Relaxed structures from a DFT study of Ge on Zr's site in ZrN (Fm-3m)

They can include metastable forms and reference structures, such as a clean host or a free molecule. Learned potentials proposed many of the starting structures, and made any amorphous part.

A periodic cell (GeN64Zr63), relaxed in PBEsol:
128
Lattice="0 9.1045 9.1045 9.1045 0 9.1045 9.1045 9.1045 0" pbc="T T T"
N 2.272 2.276 2.274
Zr 4.55 2.298 2.255
N 4.55 4.553 2.275
Zr 6.847 4.557 2.296
Zr 4.554 6.809 2.255
N 6.828 6.831 2.274
Zr 6.847 9.105 2.297
N 9.102 9.106 2.288
Zr 11.358 9.105 2.298
Zr 2.294 2.257 4.549
Zr 6.806 6.851 4.549
Zr 11.399 6.851 4.549
N 4.55 2.277 4.552
Zr 6.806 2.257 4.553
Zr -0.001 4.553 4.552
N 2.273 4.554 4.552
Zr 4.549 4.553 4.552
N 6.827 4.554 4.552
Zr 9.104 4.553 4.553
N 4.55 6.831 4.552
N 9.102 6.835 4.551
N 6.83 9.106 4.55
Zr 9.105 9.107 4.595
N 11.375 9.106 4.55
Zr 13.653 9.107 4.552
N 9.103 11.377 4.551
Zr 4.554 2.298 6.849
N 6.828 2.276 6.829
Zr 9.1 2.301 6.848
Zr 2.253 4.556 6.808
N 4.55 4.554 6.828
Zr 6.847 4.553 6.807
N 9.102 4.552 6.831
Zr 11.358 4.553 6.808
N 2.272 6.831 6.829
Zr 4.551 6.81 6.849
N 6.821 6.825 6.823
N 11.384 6.825 6.823
Zr 13.658 6.81 6.849
N 4.55 9.106 6.833
Zr 6.849 9.105 6.808
N 9.102 9.106 6.841
Zr 11.355 9.105 6.807
N 13.655 9.106 6.833
N 6.821 11.388 6.823
N 11.384 11.387 6.823
N 9.102 13.66 6.831
Zr 9.1 15.912 6.848
Zr 9.101 6.809 6.852
Zr 9.101 11.403 6.851
Ge 9.106 0.003 9.101
N 9.103 2.287 9.104
N 6.831 4.553 9.104
Zr 9.104 4.595 9.103
N 11.374 4.553 9.104
Zr 13.653 4.553 9.103
N 4.549 6.833 9.104
N 9.102 6.842 9.104
N 13.656 6.834 9.104
Zr 2.296 6.85 9.105
Zr 6.806 6.853 9.105
Zr 11.398 6.853 9.105
Zr 15.909 6.85 9.105
N 2.283 9.106 9.104
Zr 4.59 9.107 9.103
N 6.839 9.106 9.104
Zr 9.104 9.107 9.103
N 11.366 9.106 9.104
Zr 13.611 9.107 9.103
N 15.918 9.106 9.104
Zr 2.297 11.362 9.105
N 4.549 11.379 9.104
Zr 6.805 11.358 9.105
N 9.102 11.369 9.104
Zr 11.399 11.359 9.105
N 13.656 11.378 9.104
Zr 15.909 11.362 9.105
Zr 9.104 13.615 9.103
N 6.831 13.659 9.104
N 11.374 13.659 9.104
Zr 13.653 13.657 9.103
N 9.103 15.923 9.104
Zr 9.1 2.3 11.36
Zr 6.847 4.553 11.401
N 9.102 4.552 11.377
Zr 11.358 4.553 11.4
Zr 4.55 6.81 11.359
N 6.821 6.825 11.385
Zr 9.101 6.809 11.357
N 11.384 6.825 11.385
N 4.549 9.106 11.375
Zr 6.849 9.105 11.401
N 9.102 9.106 11.368
Zr 11.355 9.105 11.401
N 13.655 9.106 11.375
N 6.821 11.388 11.385
Zr 9.101 11.402 11.357
N 11.384 11.387 11.385
Zr 13.658 11.403 11.359
N 15.932 11.38 11.379
N 9.102 13.66 11.377
Zr 11.358 13.661 11.4
N 13.654 13.658 11.38
Zr 9.1 15.913 11.36
N 11.377 15.936 11.379
Zr 9.105 9.107 13.615
N 9.103 6.835 13.657
Zr 6.806 6.851 13.657
Zr 11.399 6.851 13.657
N 6.83 9.106 13.658
N 11.375 9.106 13.657
Zr 13.652 9.107 13.657
N 9.102 11.377 13.657
Zr 11.399 11.361 13.657
N 13.655 11.381 13.656
Zr 15.911 11.361 13.654
N 11.378 13.658 13.656
Zr 13.653 13.658 13.657
N 15.931 13.658 13.656
N 13.655 15.935 13.656
Zr 6.846 9.105 15.91
N 9.102 9.106 15.923
Zr 11.359 9.105 15.909
N 11.377 11.381 15.934
N 13.655 13.658 15.933
Zr 15.952 13.661 15.912
N 15.932 15.936 15.934
Zr 13.655 11.402 15.953
